Relaxed structures from a DFT study of interstitial Cl in amorphous In-Ga-Zn oxide (In:Ga:Zn = 10:1:1)

They can include metastable forms and reference structures, such as a clean host or a free molecule. Learned potentials proposed many of the starting structures, and made any amorphous part.

A periodic cell (Ga6In60O105Zn6), relaxed in r2SCAN:
177
Lattice="13.4252 0 0 0 13.4252 0 0 0 13.4252" pbc="T T T"
O 6.272 10.542 0.03
O 5.667 0.345 0.116
In 10.398 3.34 0.199
O 11.44 12.463 0.158
O 2.065 0.685 0.263
O 12.413 3.703 0.535
In 0.521 2.211 0.621
In 8.976 6.102 0.666
O 0.791 6.175 0.782
O 2.742 9.275 0.805
O 10.055 1.422 0.92
O 10.873 6.979 0.994
In 6.037 2.283 1.098
In 2.65 7.164 1.096
In 3.813 13.299 1.22
In 3.211 3.558 1.337
In 7.137 12.796 1.404
In 5.74 5.903 1.482
In 12.269 10.645 1.613
O 0.857 11.23 1.552
O 10.353 9.728 1.748
O 9.408 4.33 1.782
O 3.745 5.482 1.777
In 5.557 9.879 1.911
In 11.322 0.288 2.016
O 4.124 1.831 2.04
In 13.044 4.995 2.02
O 5.072 7.807 2.019
O 1.281 3.518 2.239
O 13.332 1.105 2.406
O 7.259 1.272 2.446
O 5.403 12.021 2.355
O 6.112 4.01 2.506
O 7.705 6.339 2.496
O 8.823 12.428 2.607
O 7.465 9.573 2.712
In 2.29 10.036 2.725
In 11.05 7.841 2.856
O 12.719 9.037 2.936
O 2.784 12.279 2.928
O 2.307 7.652 3.14
O 12.126 12.154 3.071
In 8.047 4.27 3.305
In 0.801 12.803 3.305
Ga 7.661 7.914 3.447
In 9.203 10.538 3.378
O 12.519 6.363 3.552
O 4.238 9.854 3.616
O 12.265 3.676 3.771
In 8.563 0.72 3.899
O 10.647 0.921 4.031
In 0.632 2.549 3.997
In 4.186 7.712 4.093
O 9.401 8.148 4.131
Zn 5.08 3.977 4.166
In 0.517 7.926 4.167
In 4.314 11.941 4.38
O 1.524 9.677 4.639
O 6.337 7.746 4.71
O 1.755 1.022 4.83
Zn 10.89 2.748 4.758
O 8.856 2.878 4.785
O 4.258 5.693 4.974
O 10.291 11.161 5.015
O 6.875 4.605 5.139
O 4.878 0.435 5.163
O 1.155 4.179 5.223
O 3.908 3.031 5.298
In 12.767 5.161 5.332
O 0.104 12.32 5.287
In 11.52 12.825 5.268
Ga 3.386 1.329 5.695
O 8.185 13.216 5.694
O 8.019 9.87 5.783
O 0.222 6.988 6.035
O 5.502 11.302 5.976
O 12.541 1.359 6.078
O 2.758 12.027 6.051
In 5.926 6.238 6.211
Ga 7.851 3.483 6.294
In 2.882 4.543 6.257
O 4.342 8.095 6.327
In 6.096 9.345 6.321
In 1.038 10.697 6.328
O 11.302 4.091 6.403
O 10.786 7.03 6.377
In 9.157 8.274 6.429
In 6.395 0.149 6.568
In 9.049 11.423 6.694
In 0.831 0.248 6.834
O 12.73 9.584 6.928
Ga 12.348 7.847 7.075
O 6.835 2.231 7.209
O 7.324 7.494 7.337
O 2.651 1.135 7.522
O 8.629 4.662 7.461
O 10.831 12.406 7.455
In 3.955 11.321 7.605
In 12.172 2.649 7.697
O 2.438 5.958 7.717
In 2.768 7.98 7.75
In 10.525 5.506 7.874
O 0.333 4.003 8.037
O 5.719 5.182 8.043
O 9.951 9.596 8.003
O 2.289 9.931 7.957
O 0.347 11.982 8.015
Zn 11.913 10.888 8.135
O 3.619 3.505 8.206
O 5.291 12.956 8.178
O 5.634 10.064 8.354
O 8.103 12.231 8.377
O 12.232 6.799 8.596
O 0.105 1.46 8.948
O 10.64 1.764 8.883
In 5.781 3.088 8.861
In 7.575 5.864 8.922
In 1.786 2.784 9.029
In 0.585 5.771 9.101
In 9.72 13.302 9.087
Zn 6.481 11.687 9.207
In 3.857 5.382 9.32
In 3.857 0.458 9.385
O 9.44 6.743 9.434
O 4.06 7.492 9.394
O 10.911 4.303 9.589
O 1.338 7.707 9.575
O 3.161 11.966 9.555
In 1.264 11.115 9.706
In 5.834 8.614 9.796
In 9.648 8.892 9.927
O 7.546 3.932 10.043
O 12.579 10.305 9.969
O 5.478 1.478 10.214
In 9.354 2.924 10.243
O 1.987 4.617 10.311
In 12.179 1.404 10.537
O 6.491 6.737 10.495
O 8.583 0.881 10.605
O 4.827 4.111 10.62
O 7.675 9.316 10.583
O 2.589 1.511 10.733
O 11.096 13.001 10.732
In 13.132 8.386 10.809
In 10.962 5.871 10.977
In 2.947 8.186 11.085
O 6.222 11.942 11.106
O 13.096 6.129 11.172
O 11.087 7.962 11.238
O 4.61 9.44 11.321
O 1.467 9.613 11.363
O 0.799 12.197 11.596
In 6.76 0.646 11.702
Zn 3.537 3.082 11.738
O 9.945 10.363 11.686
O 10.658 2.261 11.768
In 11.968 11.391 11.777
Ga 1.542 0.454 11.947
In 6.462 4.159 11.941
Zn 7.416 7.371 11.952
O 0.017 1.481 12.117
In 7.923 10.741 12.14
Ga 4.946 11.03 12.186
In 1.229 5.31 12.325
O 9.736 4.974 12.391
O 2.865 6.678 12.432
In 9.948 0.315 12.536
O 7.389 2.468 12.766
O 8.2 12.685 12.945
O 2.014 3.492 12.976
O 12.508 9.744 13.022
O 3.533 11.837 12.995
In 1.7 10.776 13.102
O 4.821 3.513 13.247
O 6.94 5.76 13.211
O 8.581 8.051 13.181
In 10.556 8.776 13.198

A periodic cell (Ga6In60O105Zn6), relaxed in r2SCAN:
177
Lattice="13.4252 0 0 0 13.4252 0 0 0 13.4252" pbc="T T T"
O 6.295 10.478 0.028
O 5.679 0.355 0.122
O 11.461 12.408 0.127
In 10.415 3.321 0.212
O 2.064 0.643 0.257
O 12.427 3.669 0.561
In 8.937 6.072 0.635
In 0.519 2.153 0.657
O 2.792 9.267 0.789
O 10.077 1.383 0.913
O 0.796 6.139 0.857
O 10.86 6.918 0.854
In 6.033 2.308 1.087
In 2.641 7.16 1.145
In 3.828 13.29 1.216
In 3.2 3.557 1.392
In 7.15 12.802 1.392
In 12.321 10.62 1.498
O 0.874 11.259 1.479
In 5.739 5.882 1.571
O 10.393 9.722 1.593
O 9.372 4.308 1.755
O 3.727 5.483 1.853
In 5.578 9.851 1.916
In 11.311 0.213 2.016
O 4.136 1.82 2.033
In 13.074 4.922 2.079
O 5.115 7.783 2.121
O 1.273 3.44 2.295
O 5.441 12 2.344
O 13.289 1.04 2.425
O 7.267 1.272 2.418
O 6.121 3.994 2.56
O 7.76 6.347 2.582
O 8.896 12.46 2.576
In 11.103 7.772 2.685
O 12.759 8.954 2.718
In 2.322 10.068 2.68
O 7.446 9.556 2.815
O 2.802 12.281 2.916
O 12.087 12.039 3.075
O 2.328 7.726 3.183
In 9.251 10.521 3.154
In 8.068 4.288 3.342
In 0.814 12.78 3.351
O 12.536 6.377 3.556
Ga 7.701 7.904 3.573
O 4.241 9.857 3.605
O 12.231 3.688 3.792
In 8.581 0.792 3.864
O 9.529 8.254 3.994
O 10.662 0.833 4.071
In 0.564 2.53 4.08
In 0.504 8 4.128
Zn 5.073 3.948 4.231
In 4.206 7.726 4.161
In 4.372 11.893 4.379
O 1.269 9.904 4.461
O 1.693 0.977 4.82
O 8.902 2.879 4.814
Zn 10.981 2.656 4.886
O 6.399 7.701 4.854
O 10.222 10.885 5.01
O 4.825 0.418 5.149
O 4.259 5.689 5.058
O 1.124 4.202 5.239
O 6.847 4.573 5.163
In 11.419 12.626 5.185
O 3.845 2.989 5.305
In 12.762 5.222 5.343
O 0.019 12.432 5.343
O 8.106 13.215 5.592
Ga 3.308 1.272 5.695
O 0.403 7.043 6.015
In 10.013 8.932 6.035
O 5.616 11.267 5.968
O 2.802 11.918 5.97
O 12.515 1.662 6.088
O 8.105 9.71 6.07
Ga 7.857 3.489 6.313
In 2.851 4.511 6.29
In 5.906 6.187 6.314
O 10.968 7.144 6.296
O 4.214 8.232 6.283
In 1.01 10.763 6.294
O 11.264 4.245 6.428
In 6.342 0.171 6.547
In 6.141 9.276 6.457
O 12.602 9.602 6.736
In 8.836 11.532 6.658
In 0.606 0.374 6.927
Ga 12.556 7.832 7.113
O 6.88 2.2 7.219
O 10.712 12.446 7.302
O 8.555 4.794 7.402
O 2.544 1.078 7.499
In 3.935 11.264 7.567
In 12.073 2.848 7.805
In 10.438 5.679 7.806
O 2.436 5.916 7.766
O 6.737 7.544 7.779
In 2.727 7.951 7.751
O 2.171 9.905 7.919
O 0.25 11.987 8.003
O 0.335 4.037 8.106
O 5.69 5.02 8.078
O 10.136 9.775 8.077
Zn 11.867 10.894 8.128
O 5.205 12.966 8.122
O 3.57 3.426 8.229
O 5.55 10.117 8.416
O 7.998 12.351 8.366
O 12.252 6.791 8.584
O 0.045 1.475 8.921
O 10.607 1.774 8.909
In 5.777 3.003 8.886
In 7.506 5.827 8.989
In 1.749 2.777 9.071
In 9.683 13.327 9.056
In 0.592 5.774 9.192
Zn 6.383 11.731 9.209
In 3.782 0.44 9.344
In 3.852 5.319 9.337
O 9.387 6.753 9.393
O 4.019 7.433 9.397
O 10.876 4.33 9.492
O 3.121 11.936 9.508
O 1.308 7.712 9.614
In 5.87 8.466 9.648
In 1.245 11.075 9.67
In 9.629 8.874 9.857
O 12.621 10.276 9.949
O 7.535 3.886 10.047
O 5.458 1.382 10.188
In 9.354 2.941 10.303
O 1.983 4.588 10.382
In 12.171 1.358 10.541
O 8.594 0.863 10.65
O 4.801 4.025 10.634
O 6.421 6.588 10.631
O 7.663 9.209 10.574
O 2.562 1.494 10.734
O 11.077 12.969 10.682
In 10.953 5.846 10.946
In 13.147 8.404 10.927
In 2.994 8.159 11.109
O 6.244 11.913 11.119
O 13.078 6.114 11.227
O 11.063 7.931 11.167
O 4.696 9.353 11.294
O 1.534 9.614 11.362
O 9.933 10.352 11.624
O 0.789 12.185 11.567
In 6.745 0.644 11.705
In 11.973 11.368 11.719
O 10.68 2.242 11.779
Zn 3.501 3.082 11.783
Ga 1.528 0.434 11.944
In 6.428 4.226 11.943
Zn 7.326 7.434 11.99
O 0.007 1.465 12.122
In 7.913 10.709 12.093
Ga 4.974 10.944 12.166
O 9.715 4.912 12.337
In 1.208 5.287 12.388
In 9.938 0.285 12.521
O 2.826 6.673 12.481
O 7.348 2.496 12.74
O 12.516 9.659 12.896
O 1.995 3.464 13.034
O 3.593 11.822 12.966
O 8.208 12.641 12.955
In 10.518 8.745 13.092
In 1.765 10.793 13.066
O 8.54 8.054 13.207
O 4.799 3.563 13.284
O 6.92 5.756 13.296

A periodic cell (Ga6In60O105Zn6), relaxed in r2SCAN:
177
Lattice="13.4252 0 0 0 13.4252 0 0 0 13.4252" pbc="T T T"
O 6.248 10.493 0.012
O 11.442 12.485 0.139
O 5.688 0.423 0.161
O 2.142 0.74 0.239
In 10.398 3.351 0.26
In 0.543 2.218 0.636
O 12.413 3.693 0.609
In 8.917 6.104 0.655
O 0.811 6.192 0.843
O 2.885 9.326 0.796
O 10.844 6.959 0.896
O 9.984 1.417 0.984
In 6.156 2.372 1.019
In 2.674 7.213 1.134
In 3.815 13.282 1.199
In 3.249 3.614 1.326
In 7.075 12.797 1.437
In 12.309 10.662 1.531
O 0.88 11.256 1.46
O 10.371 9.787 1.615
In 5.769 5.883 1.689
O 9.384 4.362 1.798
O 3.743 5.527 1.76
In 5.524 9.835 1.877
In 11.369 0.301 2
O 4.16 1.858 2.102
In 13.088 4.99 2.079
O 1.337 3.512 2.24
O 5.108 7.793 2.186
O 5.35 12.009 2.305
O 13.35 1.094 2.401
O 6.23 3.944 2.454
O 7.766 6.424 2.603
O 8.802 12.527 2.59
O 6.895 1.256 2.75
In 11.079 7.799 2.734
In 2.296 10.109 2.676
O 12.715 9.004 2.776
O 7.409 9.634 2.81
O 2.77 12.347 2.937
O 12.119 12.113 3.076
O 2.311 7.8 3.172
In 9.226 10.588 3.172
In 8.058 4.351 3.388
In 0.786 12.812 3.418
O 12.553 6.402 3.594
Ga 7.674 7.986 3.585
O 4.216 9.911 3.579
Zn 5.042 2.088 3.813
O 12.332 3.696 3.829
In 8.583 0.857 3.861
O 10.669 0.883 4.009
In 0.706 2.603 4.008
O 9.508 8.341 4.012
In 0.499 8.054 4.148
In 4.172 7.836 4.239
In 4.357 11.882 4.381
O 1.256 9.98 4.474
O 8.949 2.866 4.823
O 1.612 0.984 4.87
Zn 11.028 2.687 4.892
O 6.376 7.794 4.878
O 10.219 10.985 5.011
O 4.825 0.47 5.076
O 3.857 2.818 5.223
O 1.241 4.218 5.238
O 7.119 4.729 5.22
In 11.381 12.756 5.243
O 4.206 5.98 5.28
In 12.874 5.219 5.385
O 13.395 12.463 5.407
O 8.138 13.258 5.589
Ga 3.209 1.165 5.821
O 0.423 7.105 6.043
In 10.057 9.023 6.045
O 5.665 11.354 5.95
O 2.822 12.028 5.992
O 8.127 9.759 6.085
O 12.292 1.588 6.21
In 3.054 4.488 6.178
Ga 7.93 3.494 6.336
In 6.022 6.149 6.257
O 10.949 7.209 6.324
O 4.093 8.688 6.267
In 0.988 10.817 6.318
O 11.306 4.317 6.43
In 6.166 9.322 6.465
In 6.363 0.143 6.55
O 12.549 9.645 6.731
In 8.831 11.582 6.68
In 0.46 0.413 7.023
Ga 12.547 7.874 7.122
O 6.873 2.204 7.177
O 10.688 12.48 7.358
O 2.445 1.057 7.571
O 8.646 4.671 7.558
In 3.921 11.192 7.552
O 2.445 5.896 7.713
In 2.72 7.944 7.665
In 10.454 5.726 7.82
O 6.731 7.547 7.763
In 11.987 2.909 7.872
O 2.105 9.913 7.925
O 0.299 4.053 8.067
O 5.734 5.004 8.055
O 10.111 9.829 8.121
O 0.217 12.005 8.055
O 5.132 12.99 8.074
O 3.598 3.408 8.156
Zn 11.844 10.923 8.168
O 7.937 12.457 8.342
O 5.593 10.157 8.418
O 12.262 6.839 8.604
In 5.788 2.991 8.865
O 0.001 1.531 8.96
O 10.562 1.806 8.983
In 1.746 2.809 9.009
In 7.516 5.82 8.999
In 0.616 5.788 9.142
In 9.654 13.356 9.091
Zn 6.347 11.794 9.205
In 3.867 5.326 9.257
O 4.032 7.45 9.325
In 3.756 0.409 9.37
O 9.387 6.773 9.414
O 10.908 4.351 9.525
O 3.139 11.889 9.523
O 1.318 7.726 9.577
In 5.879 8.472 9.626
In 1.239 11.071 9.686
In 9.619 8.892 9.887
O 12.606 10.286 9.976
O 7.516 3.889 10.085
O 5.446 1.373 10.18
O 1.994 4.598 10.334
In 9.343 2.983 10.365
In 12.148 1.376 10.589
O 4.784 4.041 10.595
O 6.419 6.589 10.635
O 7.648 9.216 10.597
O 8.586 0.866 10.704
O 2.535 1.503 10.709
O 11.061 12.986 10.706
In 13.139 8.398 10.89
In 10.963 5.87 10.971
In 2.988 8.163 11.031
O 6.229 11.942 11.119
O 13.094 6.143 11.21
O 11.06 7.954 11.201
O 4.679 9.366 11.251
O 1.512 9.597 11.367
O 9.914 10.379 11.65
O 0.799 12.197 11.584
In 6.727 0.656 11.706
Zn 3.476 3.076 11.717
In 11.957 11.393 11.743
O 10.667 2.256 11.84
In 6.387 4.29 11.929
Ga 1.538 0.445 11.953
Zn 7.302 7.447 12.011
In 7.893 10.723 12.114
Ga 4.943 10.951 12.129
O 0.006 1.455 12.156
O 9.717 4.936 12.358
In 1.236 5.345 12.363
O 2.831 6.729 12.457
In 9.894 0.307 12.565
O 7.388 2.539 12.708
O 12.494 9.714 12.941
O 3.574 11.865 12.917
O 1.996 3.512 12.994
O 8.162 12.655 13.005
In 10.511 8.78 13.127
In 1.766 10.781 13.056
O 4.781 3.466 13.224
O 8.53 8.08 13.214
O 6.886 5.783 13.323

A periodic cell (ClGa6In60O105Zn6, charge -1), relaxed in r2SCAN:
178
Lattice="13.4252 0 0 0 13.4252 0 0 0 13.4252" pbc="T T T"
O 11.474 12.55 0.114
O 5.704 0.439 0.172
O 2.144 0.743 0.264
In 10.399 3.355 0.277
In 8.845 6.085 0.621
In 0.54 2.204 0.669
O 12.412 3.692 0.681
O 2.999 9.395 0.81
O 0.862 6.232 0.861
O 10.006 1.412 1.014
In 6.204 2.384 1.028
O 10.752 6.956 0.997
In 2.748 7.259 1.167
In 3.835 13.308 1.214
In 3.268 3.58 1.353
O 10.281 9.987 1.465
O 0.837 11.139 1.485
In 7.081 12.799 1.459
O 9.063 4.23 1.597
In 12.278 10.549 1.64
In 5.719 5.869 1.681
O 3.7 5.503 1.809
In 5.456 9.831 1.837
In 11.388 0.274 2.011
O 4.176 1.846 2.134
In 13.214 4.969 2.108
O 4.978 7.785 2.145
O 1.366 3.469 2.286
O 5.332 12.02 2.297
O 13.37 1.06 2.426
O 6.138 3.918 2.511
O 7.638 6.464 2.535
O 8.791 12.526 2.625
O 6.927 1.263 2.738
In 2.341 10.136 2.695
O 7.336 9.66 2.771
In 10.985 7.487 2.95
O 2.759 12.346 2.928
O 12.362 8.993 3.067
In 9.217 10.568 3.148
O 12.129 12.096 3.102
O 2.27 7.893 3.189
In 8.01 4.362 3.399
Ga 7.628 8.015 3.542
In 0.778 12.765 3.471
O 12.795 6.375 3.614
O 4.239 9.927 3.615
Zn 5.09 2.217 3.822
In 8.599 0.858 3.876
O 12.372 3.68 3.872
O 10.692 0.896 4.018
O 9.421 8.504 3.982
In 0.696 2.561 4.056
In 0.457 8.152 4.191
Cl 9.959 5.613 4.326
In 4.149 7.856 4.259
O 1.153 10.123 4.409
In 4.376 11.916 4.38
O 1.643 0.964 4.894
Zn 11.01 2.726 4.913
O 8.925 2.805 4.875
O 6.351 7.789 4.861
O 10.187 11.034 5.032
O 4.837 0.501 5.074
O 6.92 4.564 5.212
O 3.886 2.851 5.253
O 1.263 4.159 5.317
O 4.163 6.031 5.334
In 11.369 12.783 5.277
In 12.942 5.224 5.418
O 13.38 12.496 5.46
O 8.13 13.271 5.608
Ga 3.235 1.2 5.83
O 5.677 11.369 5.945
In 10.066 9.089 6.039
O 2.829 12.002 5.991
O 0.47 7.179 6.095
O 12.308 1.617 6.246
In 3.069 4.494 6.232
In 6.031 6.121 6.24
O 8.125 9.768 6.182
Ga 7.897 3.471 6.338
O 4.058 8.744 6.273
In 0.991 10.842 6.342
O 10.995 7.322 6.378
In 6.156 9.326 6.449
O 11.401 4.348 6.516
In 6.356 0.154 6.56
In 8.823 11.611 6.704
O 12.594 9.695 6.783
In 0.471 0.436 7.061
O 6.883 2.185 7.236
Ga 12.582 7.927 7.192
O 10.687 12.512 7.385
O 8.618 4.743 7.475
O 2.471 1.065 7.583
In 3.918 11.18 7.555
O 6.701 7.543 7.734
In 2.695 7.944 7.656
In 10.453 5.762 7.793
O 2.435 5.9 7.758
In 12.009 2.922 7.929
O 2.094 9.916 7.947
O 5.724 5.007 8.067
O 0.229 12.03 8.101
O 5.126 12.98 8.077
O 3.6 3.418 8.192
O 0.321 4.057 8.166
O 10.143 9.867 8.154
Zn 11.854 10.961 8.214
O 5.599 10.167 8.41
O 7.938 12.482 8.371
O 12.272 6.84 8.635
In 5.789 2.997 8.885
O 0.027 1.525 8.999
O 10.584 1.815 9.032
In 7.521 5.833 8.979
In 1.764 2.818 9.064
In 9.66 13.371 9.118
In 0.625 5.809 9.202
Zn 6.351 11.797 9.207
In 3.888 5.351 9.284
O 4.021 7.475 9.319
In 3.763 0.405 9.378
O 9.386 6.803 9.389
O 10.881 4.372 9.515
O 3.142 11.886 9.538
O 1.306 7.752 9.631
In 5.878 8.484 9.605
In 1.239 11.075 9.722
In 9.629 8.915 9.905
O 12.618 10.293 10.03
O 7.533 3.906 10.076
O 5.452 1.369 10.188
In 9.359 3.005 10.416
O 2.031 4.629 10.39
In 12.159 1.344 10.619
O 4.79 4.04 10.611
O 6.403 6.604 10.597
O 7.641 9.229 10.594
O 8.603 0.879 10.734
O 2.562 1.51 10.734
O 11.07 12.965 10.711
In 10.971 5.887 10.95
In 2.993 8.185 11.036
In 13.137 8.418 10.989
O 6.237 11.954 11.119
O 11.046 7.953 11.239
O 4.682 9.389 11.234
O 13.106 6.153 11.262
O 1.527 9.615 11.419
O 0.813 12.213 11.615
In 6.734 0.651 11.713
Zn 3.48 3.091 11.748
O 9.912 10.374 11.656
In 11.939 11.375 11.802
O 10.691 2.257 11.87
In 6.395 4.282 11.925
Ga 1.556 0.456 11.973
Zn 7.262 7.465 11.986
In 7.901 10.72 12.136
Ga 4.941 10.972 12.116
O 0.04 1.494 12.161
O 9.728 4.936 12.325
In 1.287 5.376 12.395
O 2.883 6.768 12.489
In 9.9 0.312 12.592
O 7.39 2.538 12.686
O 3.582 11.911 12.901
O 1.999 3.521 13.033
O 12.492 9.659 12.974
O 8.162 12.655 13.02
In 1.787 10.814 13.086
O 4.793 3.462 13.246
O 8.504 8.063 13.189
In 10.487 8.756 13.189
O 6.805 5.808 13.289
O 6.233 10.494 13.423

A periodic cell (ClGa6In60O105Zn6, charge -1), relaxed in HSE06:
178
Lattice="13.4252 0 0 0 13.4252 0 0 0 13.4252" pbc="T T T"
O 11.456 12.551 0.095
O 5.699 0.43 0.155
O 2.183 0.779 0.256
In 10.412 3.345 0.294
In 8.853 6.058 0.629
In 0.538 2.213 0.656
O 12.415 3.696 0.685
O 0.896 6.239 0.844
O 3.072 9.398 0.846
O 10.063 1.4 1.018
In 6.2 2.361 1.033
O 10.736 6.958 1.032
In 2.779 7.257 1.174
In 3.855 13.314 1.207
In 3.252 3.571 1.303
O 10.31 9.953 1.484
O 0.85 11.044 1.459
In 7.097 12.8 1.451
O 9.049 4.205 1.597
In 5.723 5.832 1.693
In 12.305 10.48 1.665
O 3.716 5.478 1.773
In 5.417 9.819 1.812
In 11.423 0.239 1.995
O 4.186 1.87 2.132
In 13.229 4.986 2.067
O 4.997 7.753 2.173
O 1.363 3.479 2.262
O 5.338 12.019 2.279
O 13.367 1.056 2.38
O 7.621 6.41 2.542
O 7.083 1.232 2.595
O 6.119 3.868 2.578
O 8.782 12.456 2.641
O 7.304 9.61 2.726
In 2.337 10.125 2.717
O 2.75 12.327 2.898
In 10.962 7.479 2.976
O 12.348 8.965 3.115
In 9.173 10.502 3.115
O 12.201 12.07 3.086
O 2.275 7.875 3.184
In 8.03 4.327 3.407
Ga 7.575 7.977 3.517
In 0.816 12.834 3.476
O 12.783 6.347 3.565
O 4.238 9.926 3.61
Zn 4.965 2.463 3.819
In 8.63 0.815 3.859
O 12.355 3.644 3.883
O 10.715 0.791 4.047
In 0.709 2.611 4.05
O 9.359 8.468 3.989
In 0.463 8.115 4.186
Cl 9.97 5.595 4.327
In 4.148 7.845 4.26
O 1.176 10.067 4.442
In 4.372 11.929 4.356
O 1.673 0.993 4.764
Zn 11.052 2.618 4.938
O 8.941 2.771 4.877
O 6.343 7.79 4.875
O 4.8 0.537 5.038
O 10.135 10.954 5.016
O 6.959 4.576 5.221
In 11.403 12.593 5.187
O 3.826 2.88 5.309
O 1.241 4.205 5.304
O 4.183 5.998 5.308
In 12.886 5.211 5.38
O 13.409 12.536 5.47
O 8.058 13.279 5.585
Ga 3.191 1.19 5.804
O 5.616 11.378 5.946
O 0.364 7.133 6.046
O 2.826 12.03 5.971
In 9.918 9.047 6.075
In 3.021 4.541 6.245
In 6.028 6.115 6.239
O 8.058 9.831 6.25
O 12.374 1.716 6.301
Ga 7.925 3.474 6.342
O 4.052 8.696 6.262
In 1.015 10.858 6.343
O 10.921 7.349 6.408
In 6.105 9.335 6.45
In 6.294 0.221 6.506
O 11.405 4.395 6.566
In 8.806 11.67 6.675
O 12.667 9.703 6.817
In 0.4 0.445 7.136
O 6.868 2.209 7.229
Ga 12.537 7.935 7.163
O 10.691 12.49 7.335
O 8.622 4.737 7.501
O 2.422 1.079 7.55
In 3.919 11.248 7.552
O 6.685 7.543 7.728
In 2.733 7.993 7.714
In 10.447 5.778 7.826
O 2.441 5.956 7.756
In 12.016 2.976 7.971
O 2.136 9.957 7.953
O 5.723 5.013 8.073
O 0.228 12.032 8.115
O 5.144 13.025 8.068
O 3.578 3.44 8.21
O 0.33 4.083 8.221
O 10.166 9.807 8.169
Zn 11.855 10.924 8.209
O 5.569 10.18 8.407
O 7.998 12.456 8.404
O 12.277 6.857 8.622
In 5.8 3.019 8.89
O 0.021 1.557 9.047
O 10.597 1.814 9.039
In 7.515 5.838 8.983
In 1.756 2.848 9.085
In 9.692 13.367 9.118
In 0.632 5.856 9.194
Zn 6.368 11.81 9.181
In 3.888 5.359 9.282
O 4.032 7.476 9.347
In 3.761 0.452 9.351
O 9.373 6.797 9.405
O 10.876 4.377 9.547
O 3.125 11.953 9.505
O 1.317 7.783 9.646
In 5.886 8.502 9.601
In 1.246 11.103 9.738
In 9.622 8.896 9.919
O 7.546 3.911 10.092
O 12.635 10.313 10.062
O 5.449 1.392 10.179
In 9.363 2.989 10.408
O 2.047 4.682 10.386
In 12.155 1.338 10.647
O 4.804 4.064 10.612
O 6.412 6.633 10.583
O 7.643 9.241 10.593
O 8.61 0.878 10.736
O 2.563 1.53 10.722
O 11.077 12.961 10.713
In 10.99 5.883 10.977
In 3.002 8.204 11.046
In 13.136 8.436 10.995
O 6.246 11.967 11.107
O 11.049 7.945 11.24
O 4.673 9.417 11.209
O 13.121 6.179 11.263
O 1.534 9.62 11.437
O 0.864 12.217 11.628
In 6.734 0.661 11.704
Zn 3.492 3.097 11.734
O 9.898 10.355 11.673
In 11.907 11.355 11.819
O 10.681 2.254 11.876
In 6.398 4.26 11.933
Ga 1.576 0.465 11.977
Zn 7.25 7.454 12.002
In 7.895 10.744 12.111
Ga 4.961 10.98 12.111
O 0.045 1.476 12.175
O 9.775 4.94 12.365
In 1.318 5.413 12.376
O 2.9 6.802 12.499
In 9.894 0.319 12.599
O 7.37 2.527 12.688
O 3.604 11.905 12.91
O 1.989 3.543 13.005
O 12.46 9.64 12.977
O 8.165 12.657 13.015
In 1.834 10.807 13.091
O 4.799 3.445 13.245
O 8.522 8.004 13.189
In 10.477 8.734 13.197
O 6.802 5.772 13.301
O 6.241 10.46 13.402
